Relaxed crystal structures

CoAl5(BO3)6 (P-3), relaxed in r2SCAN:
{"group": "P-3", "cell": {"a": 4.464, "c": 13.738}, "sites": [["Co", "1a", 0, 0, 0], ["Al", "1b", 0, 0, 0.5], ["Al", "2d", "1/3", "2/3", 0.6669], ["Al", "2d", "1/3", "2/3", 0.1668], ["B", "2c", 0, 0, 0.2495], ["B", "2d", "1/3", "2/3", 0.919], ["B", "2d", "1/3", "2/3", 0.4166], ["O", "6g", 0.3085, 0, 0.2497], ["O", "6g", 0.6401, 0.664, 0.9169], ["O", "6g", 0.0248, 0.6666, 0.4166]]}

GeB2O5 (C2), relaxed in r2SCAN:
{"group": "C2", "cell": {"a": 16.299, "b": 4.184, "c": 4.692, "beta": 90.09}, "sites": [["Ge", "4c", 0.0613, 0.47, 0.7508], ["B", "4c", 0.2105, 0.2509, 0.9019], ["B", "4c", 0.2107, 0.7511, 0.6003], ["O", "2a", 0, 0.67, 0], ["O", "2b", 0, 0.2724, 0.5], ["O", "4c", 0.1269, 0.2225, 0.9505], ["O", "4c", 0.1274, 0.7126, 0.5518], ["O", "4c", 0.2392, 0.5921, 0.8738], ["O", "4c", 0.2363, 0.0938, 0.6245]]}

CeAlBO5 (C2/c), relaxed in r2SCAN:
{"group": "C2/c", "cell": {"a": 6.261, "b": 8.261, "c": 6.507, "beta": 110.57}, "sites": [["Ce", "4e", 0, 0.1592, 0.25], ["Al", "4b", 0, 0.5, 0], ["B", "4e", 0, 0.1857, 0.75], ["O", "4e", 0, 0.5798, 0.75], ["O", "8f", 0.1679, 0.0756, 0.9139], ["O", "8f", 0.3964, 0.2114, 0.376]]}

CoAl5(BO3)6 (P-1), relaxed in r2SCAN:
{"group": "P-1", "cell": {"a": 7.731, "b": 7.732, "c": 5.255, "alpha": 60.63, "beta": 104.2, "gamma": 120}, "sites": [["Co", "1a", 0, 0, 0], ["Al", "2i", 0.333, 0.6671, -0.0011], ["Al", "1g", 0, 0.5, 0.5], ["Al", "2i", 0.334, 0.1683, 0.5], ["B", "2i", -0.001, 0.7498, 0.7511], ["B", "2i", 0.3333, 0.4147, 0.7526], ["B", "2i", 0.6678, 0.0836, 0.7519], ["O", "2i", 0.1026, 0.648, 0.7495], ["O", "2i", 0.4365, 0.3131, 0.7513], ["O", "2i", 0.768, 0.979, 0.7494], ["O", "2i", 0.1042, 0.9561, 0.7492], ["O", "2i", 0.4353, 0.6214, 0.7498], ["O", "2i", 0.7703, 0.2893, 0.751], ["O", "2i", 0.7936, 0.6466, 0.7511], ["O", "2i", 0.1277, 0.3152, 0.7495], ["O", "2i", 0.4619, 0.9811, 0.7496]]}

Al5Rh(BO3)6 (P-3), relaxed in r2SCAN:
{"group": "P-3", "cell": {"a": 4.496, "c": 13.892}, "sites": [["Rh", "1a", 0, 0, 0], ["Al", "1b", 0, 0, 0.5], ["Al", "2d", "1/3", "2/3", 0.6644], ["Al", "2d", "1/3", "2/3", 0.172], ["B", "2c", 0, 0, 0.2533], ["B", "2d", "1/3", "2/3", 0.9117], ["B", "2d", "1/3", "2/3", 0.4179], ["O", "6g", 0.3072, 0.0005, 0.2534], ["O", "6g", 0.6289, 0.6495, 0.9107], ["O", "6g", 0.0262, 0.6666, 0.4178]]}

CoAl5(BO3)6 (P321), relaxed in r2SCAN:
{"group": "P321", "cell": {"a": 4.463, "c": 27.471}, "sites": [["Co", "2d", "2/3", "1/3", 0.0412], ["Al", "2c", 0, 0, 0.1247], ["Al", "2d", "1/3", "2/3", 0.2079], ["Al", "2d", "2/3", "1/3", 0.2914], ["Al", "2c", 0, 0, 0.3748], ["Al", "2d", "1/3", "2/3", 0.4583], ["B", "1a", 0, 0, 0], ["B", "2d", "1/3", "2/3", 0.0818], ["B", "2d", "2/3", "1/3", 0.1661], ["B", "2c", 0, 0, 0.2497], ["B", "2d", "1/3", "2/3", 0.3331], ["B", "2d", "2/3", "1/3", 0.4166], ["B", "1b", 0, 0, 0.5], ["O", "3e", 0.3079, 0, 0], ["O", "6g", 0.0264, 0.6693, 0.0829], ["O", "6g", 0.9752, 0.3333, 0.1662], ["O", "6g", 0.6914, 0, 0.2497], ["O", "6g", 0.6419, 0.6667, 0.3331], ["O", "6g", 0.3581, 0.3333, 0.4166], ["O", "3f", 0.3086, 0, 0.5]]}

CoAl5(BO3)6 (P21/c), relaxed in r2SCAN:
{"group": "P2_1/c", "cell": {"a": 20.227, "b": 4.463, "c": 5.254, "beta": 92.44}, "sites": [["Co", "2a", 0, 0, 0], ["Al", "4e", 0.1663, 0.5013, 0.6661], ["Al", "4e", 0.3331, 0, 0.333], ["Al", "2d", 0.5, 0, 0.5], ["B", "4e", 0.0825, 0.0001, 0.5812], ["B", "4e", 0.2497, 0.4996, 0.2495], ["B", "4e", 0.4166, 0, 0.9165], ["O", "4e", 0.0836, 0.3082, 0.5836], ["O", "4e", 0.1341, 0.8457, 0.4795], ["O", "4e", 0.0314, 0.8459, 0.6858], ["O", "4e", 0.2497, 0.8082, 0.2497], ["O", "4e", 0.3012, 0.3456, 0.1467], ["O", "4e", 0.1982, 0.3455, 0.3523], ["O", "4e", 0.4166, 0.3086, 0.9165], ["O", "4e", 0.468, 0.8457, 0.8138], ["O", "4e", 0.3651, 0.8457, 0.0192]]}
